Relaxed crystal structures

SrBiSe2F (P4/nmm), relaxed in HSE06+D3:
{"group": "P4/nmm", "origin": 2, "cell": {"a": 4.098, "c": 14.307}, "sites": [["Sr", "2c", 0.25, 0.25, 0.098], ["Bi", "2c", 0.25, 0.25, 0.6304], ["Se", "2c", 0.25, 0.25, 0.3959], ["Se", "2c", 0.25, 0.25, 0.8117], ["F", "2a", 0.75, 0.25, 0]]}

BiOI (P4/nmm), relaxed in HSE06+D3:
{"group": "P4/nmm", "origin": 2, "cell": {"a": 3.945, "c": 8.946}, "sites": [["Bi", "2c", 0.25, 0.25, 0.1359], ["I", "2c", 0.25, 0.25, 0.662], ["O", "2a", 0.75, 0.25, 0]]}

AgBiOS (P4/nmm), relaxed in HSE06+D3:
{"group": "P4/nmm", "origin": 2, "cell": {"a": 3.894, "c": 8.903}, "sites": [["Bi", "2c", 0.25, 0.25, 0.1384], ["S", "2c", 0.25, 0.25, 0.7002], ["Ag", "2b", 0.75, 0.25, 0.5], ["O", "2a", 0.75, 0.25, 0]]}

AgBiOSe (P4/nmm), relaxed in HSE06+D3:
{"group": "P4/nmm", "origin": 2, "cell": {"a": 3.94, "c": 9.265}, "sites": [["Bi", "2c", 0.25, 0.25, 0.1317], ["Se", "2c", 0.25, 0.25, 0.7037], ["Ag", "2b", 0.75, 0.25, 0.5], ["O", "2a", 0.75, 0.25, 0]]}

Bi2SeSF2 (P4/nmm), relaxed in HSE06+D3:
{"group": "P4/nmm", "origin": 2, "cell": {"a": 3.921, "c": 14.008}, "sites": [["Bi", "2c", 0.25, 0.25, 0.127], ["Bi", "2c", 0.25, 0.25, 0.6394], ["F", "4f", 0.75, 0.25, 0.2437], ["S", "2c", 0.25, 0.25, 0.9313], ["Se", "2c", 0.25, 0.25, 0.4303]]}

Bi2O3 (P4/nmm), relaxed in HSE06+D3:
{"group": "P4/nmm", "origin": 2, "cell": {"a": 3.912, "c": 10.439}, "sites": [["Bi", "2c", 0.25, 0.25, 0.1189], ["Bi", "2c", 0.25, 0.25, 0.6242], ["O", "2a", 0.75, 0.25, 0], ["O", "4f", 0.75, 0.25, 0.2881]]}

Bi2O2IBr (P4/nmm), relaxed in HSE06+D3:
{"group": "P4/nmm", "origin": 2, "cell": {"a": 3.915, "c": 16.941}, "sites": [["Bi", "2c", 0.25, 0.25, 0.0725], ["Bi", "2c", 0.25, 0.25, 0.5724], ["I", "2c", 0.25, 0.25, 0.8203], ["Br", "2c", 0.25, 0.25, 0.3381], ["O", "2a", 0.75, 0.25, 0], ["O", "2b", 0.75, 0.25, 0.5]]}

Bi2O2IBr (P4/nmm), relaxed in HSE06+D3:
{"group": "P4/nmm", "origin": 2, "cell": {"a": 3.917, "c": 16.863}, "sites": [["Bi", "2c", 0.25, 0.25, 0.1595], ["Bi", "2c", 0.25, 0.25, 0.695], ["O", "4f", 0.75, 0.25, 0.2323], ["Br", "2c", 0.25, 0.25, 0.9295], ["I", "2c", 0.25, 0.25, 0.4131]]}
